Relaxed crystal structures

RbCrF3 (I4/mcm), relaxed in PBE:
{"group": "I4/mcm", "cell": {"a": 6.375, "c": 8.044}, "sites": [["Rb", "4a", 0, 0, 0.25], ["Cr", "4d", 0, 0.5, 0], ["F", "4b", 0, 0.5, 0.25], ["F", "8h", 0.2184, 0.7184, 0]]}

RbMnF4 (P21/c), relaxed in PBE:
{"group": "P2_1/c", "cell": {"a": 6.23, "b": 5.798, "c": 5.483, "beta": 91.68}, "sites": [["Rb", "2d", 0.5, 0, 0.5], ["Mn", "2a", 0, 0, 0], ["F", "4e", 0.0711, 0.1906, 0.2674], ["F", "4e", 0.2855, 0.9236, -0.0206]]}

RbMnF4 (R-3), relaxed in PBE:
{"group": "R-3", "cell": {"a": 12.181, "c": 7.499}, "sites": [["Rb", "9d", 0.5, 0, 0.5], ["Mn", "9e", 0.5, 0, 0], ["F", "18f", 0.8003, 0.9046, 0.1821], ["F", "18f", 0.737, 0.9812, 0.4745]]}

KMnF4 (R-3), relaxed in PBE:
{"group": "R-3", "cell": {"a": 11.864, "c": 7.254}, "sites": [["K", "9d", 0.5, 0, 0.5], ["Mn", "9e", 0.5, 0, 0], ["F", "18f", 0.803, 0.9041, 0.1752], ["F", "18f", 0.7402, 0.9872, 0.478]]}

RbCr2F6 (Fd-3m), relaxed in PBE:
{"group": "Fd-3m", "origin": 2, "cell": {"a": 10.536}, "sites": [["Rb", "8a", 0.125, 0.125, 0.125], ["Cr", "16d", 0.5, 0.5, 0.5], ["F", "48f", 0.4309, 0.125, 0.125]]}

RbMnF4 (C2/m), relaxed in PBE:
{"group": "C2/m", "cell": {"a": 12.055, "b": 8.985, "c": 8.919, "beta": 132.48}, "sites": [["Rb", "2a", 0, 0, 0], ["Rb", "4f", 0.25, 0.25, 0.5], ["Mn", "2b", 0, 0.5, 0], ["Mn", "2c", 0, 0, 0.5], ["Mn", "2d", 0, 0.5, 0.5], ["F", "4g", 0, 0.2979, 0], ["F", "4h", 0, 0.2935, 0.5], ["F", "4i", 0.0317, 0, 0.3273], ["F", "4i", 0.2061, 0, 0.7127], ["F", "4i", 0.2966, 0, 0.339], ["F", "4i", 0.4835, 0, 0.7769]]}

Rb2Mn3F12 (C2/m), relaxed in PBE:
{"group": "I2/m", "cell": {"a": 7.993, "b": 9.372, "c": 7.937, "beta": 90.62}, "sites": [["Rb", "4e", 0.25, 0.25, 0.25], ["Mn", "2d", 0.5, 0, 0], ["Mn", "2b", 0, 0.5, 0], ["Mn", "2c", 0.5, 0.5, 0], ["F", "4i", 0.277, 0, 0.0071], ["F", "4h", 0.5, 0.1974, 0], ["F", "4i", 0.4982, 0, 0.2436], ["F", "4g", 0, 0.3103, 0], ["F", "4i", 0.2393, 0, 0.4979], ["F", "4i", 0.0051, 0, 0.2764]]}

Rb2CuF4 (Cmce), relaxed in PBE:
{"group": "Cmce", "cell": {"a": 13.415, "b": 6.192, "c": 6.193}, "sites": [["Rb", "8d", 0.3585, 0, 0], ["Cu", "4a", 0, 0, 0], ["F", "8d", 0.1462, 0, 0], ["F", "8f", 0, 0.2199, 0.2199]]}

RbNiF4 (P-1), relaxed in PBE:
{"group": "P-1", "cell": {"a": 7.362, "b": 7.51, "c": 7.636, "alpha": 98.38, "beta": 115.83, "gamma": 113.83}, "sites": [["Rb", "1a", 0, 0, 0], ["Rb", "1e", 0.5, 0.5, 0], ["Rb", "1f", 0.5, 0, 0.5], ["Ni", "1c", 0, 0.5, 0], ["Ni", "1d", 0.5, 0, 0], ["Ni", "1h", 0.5, 0.5, 0.5], ["F", "2i", 0.0015, 0.6766, 0.1874], ["F", "2i", 0.2342, 0.7347, 0.0125], ["F", "2i", 0.2811, 0.0251, 0.7961], ["F", "2i", 0.2813, 0.4756, 0.243], ["F", "2i", 0.2927, 0.2532, 0.463], ["F", "2i", 0.4931, 0.8199, 0.8062]]}

CrNbF6 (I4/mmm), relaxed in PBE:
{"group": "I4/mmm", "cell": {"a": 5.675, "c": 8.831}, "sites": [["Cr", "2a", 0, 0, 0], ["Nb", "2b", 0, 0, 0.5], ["F", "4e", 0, 0, 0.2828], ["F", "8h", 0.2459, 0.2459, 0]]}

RbMnF4 (P2), relaxed in PBE:
{"group": "P2", "cell": {"a": 6.045, "b": 8.83, "c": 5.931, "beta": 89.53}, "sites": [["Rb", "1c", 0.5, 0.27, 0], ["Rb", "1c", 0.5, 0.7259, 0], ["Rb", "1b", 0, 0.2839, 0.5], ["Mn", "1a", 0, -0.0122, 0], ["Mn", "1d", 0.5, -0.0087, 0.5], ["Mn", "1a", 0, 0.5169, 0], ["F", "2e", 0.223, -0.0067, 0.217], ["F", "2e", 0.286, -0.0028, 0.7345], ["F", "1a", 0, 0.1993, 0], ["F", "1a", 0, 0.7758, 0], ["F", "1d", 0.5, 0.1998, 0.5], ["F", "1d", 0.5, 0.7891, 0.5], ["F", "2e", 0.2148, 0.4973, 0.2131], ["F", "2e", 0.2166, 0.4971, 0.7855]]}
